Relaxed point defects in CsUO3F (P21/m)

Each is one defect in a periodic cell, named by the atoms that it adds and removes. Nearby atoms may have rearranged, and its site needn't be the most stable one. Unless it was free, the lattice is the bulk crystal's, which may come from another functional.

One interstitial H atom (Cs10F10HO30U10, charge +1), loosely relaxed in r2SCAN:
61
Lattice="-4.763 -3.9208 -7.5986 7.6389 -7.8415 -0.0889 -2.8759 -7.8415 7.6875" pbc="T T T"
U -0.376 -8.868 -6.42
Cs 3.519 -10.804 -5.636
O -1.921 -8.691 -5.445
Cs -4.203 -6.761 -5.271
O -1.666 -4.991 -5.209
F 0.38 -10.738 -4.965
F 0.406 -7.121 -5.022
F 2.451 -9.028 -3.036
F 2.454 -12.86 -2.904
F -5.241 -8.642 -2.777
O 4.729 -10.868 -2.589
O -3.08 -10.667 -2.576
Cs -0.591 -8.889 -2.46
Cs -0.711 -12.7 -2.267
O -2.905 -7.001 -2.246
Cs -0.628 -4.962 -2.027
U 3.015 -6.938 -1.682
U 3.163 -10.803 -1.625
U -4.668 -10.646 -1.65
U -4.502 -6.827 -1.375
O 1.422 -10.816 -1.012
O 1.329 -7.147 -0.951
O 1.405 -14.612 -0.861
O -6.347 -10.613 -0.887
O 3.888 -8.877 -0.88
O 3.232 -4.818 -0.949
O 3.868 -12.748 -0.77
O 1.376 -2.58 -0.56
O -3.994 -9.072 -0.359
O -3.972 -12.225 -0.334
O -3.522 -14.638 0.427
O -1.573 -16.835 0.525
O 3.717 -6.865 0.503
O 3.701 -10.766 0.64
O -1.31 -12.919 0.74
O -1.412 -8.513 0.745
O 6.182 -8.815 0.75
O -3.842 -6.827 0.77
O -1.445 -4.76 0.894
U 4.432 -8.793 1.337
U 4.462 -12.63 1.434
U -2.973 -12.901 1.528
U -3.046 -8.627 1.577
Cs 0.697 -10.759 1.966
Cs 0.691 -6.766 1.985
Cs 0.691 -14.852 2.073
O -2.479 -10.752 2.264
O 2.882 -8.754 2.325
O 2.892 -12.715 2.381
O -4.592 -8.855 2.543
F 5.142 -10.706 2.772
F -2.39 -6.746 2.906
H -2.059 -10.824 3.17
F -0.831 -13.776 4.317
F -1.324 -11.088 4.451
F -0.556 -8.564 4.805
O 1.755 -14.601 5.138
O 1.559 -10.589 5.111
Cs 3.974 -12.591 5.307
Cs -3.675 -8.762 5.591
U 0.059 -10.565 6.169

One interstitial H atom (Cs10F10HO30U10, charge -1), loosely relaxed in r2SCAN:
61
Lattice="-4.763 -3.9208 -7.5986 7.6389 -7.8415 -0.0889 -2.8759 -7.8415 7.6875" pbc="T T T"
O -1.069 -6.968 -6.93
U -0.299 -8.89 -6.167
Cs 3.494 -10.803 -5.47
Cs -4.112 -6.889 -5.497
O -1.866 -4.904 -5.269
O -1.862 -8.905 -5.181
F 0.422 -10.837 -4.817
F 0.437 -7.081 -4.822
F 2.303 -12.719 -2.943
F 2.33 -8.838 -2.898
F -5.328 -8.845 -2.808
O 4.635 -10.769 -2.568
O -3.053 -6.878 -2.465
O -2.941 -10.772 -2.365
Cs -0.707 -12.729 -2.237
Cs -0.687 -8.782 -2.206
Cs -0.757 -4.945 -2.151
U 3.082 -10.77 -1.573
U 3.13 -6.879 -1.554
U -4.613 -6.834 -1.483
U -4.485 -10.789 -1.362
O 1.281 -14.666 -0.951
O 3.78 -12.709 -0.853
O 1.35 -10.772 -0.91
O 1.41 -6.863 -0.871
O 1.373 -3.037 -0.885
O 3.829 -8.831 -0.811
O 3.925 -4.947 -0.801
O -3.957 -8.771 -0.685
O -3.93 -12.798 -0.639
O -6.17 -10.776 -0.601
O 3.687 -10.764 0.627
O -1.446 -12.977 0.73
O -1.455 -8.547 0.71
O 3.742 -6.897 0.651
O -4.069 -6.759 0.726
O -3.468 -10.777 0.767
O 6.158 -8.846 0.773
O -1.534 -4.851 0.833
O -1.434 -16.74 0.879
U 4.372 -12.695 1.4
U 4.419 -8.837 1.409
U -3.14 -12.847 1.488
U -3.162 -8.687 1.45
Cs 0.66 -14.733 2.114
Cs 0.434 -10.767 2.111
Cs 0.523 -6.864 2.24
O 2.824 -12.648 2.408
O 2.854 -8.832 2.382
O -4.695 -8.866 2.487
F 5.154 -10.757 2.756
F -2.513 -6.64 2.826
H -2.128 -9.328 3.074
F -2.168 -11.958 3.225
F -0.43 -12.825 4.876
F -0.483 -8.653 4.86
O 1.791 -14.753 5.113
O 1.789 -10.765 5.184
Cs 4.041 -12.781 5.434
Cs -3.538 -8.826 5.517
U 0.239 -10.845 6.176
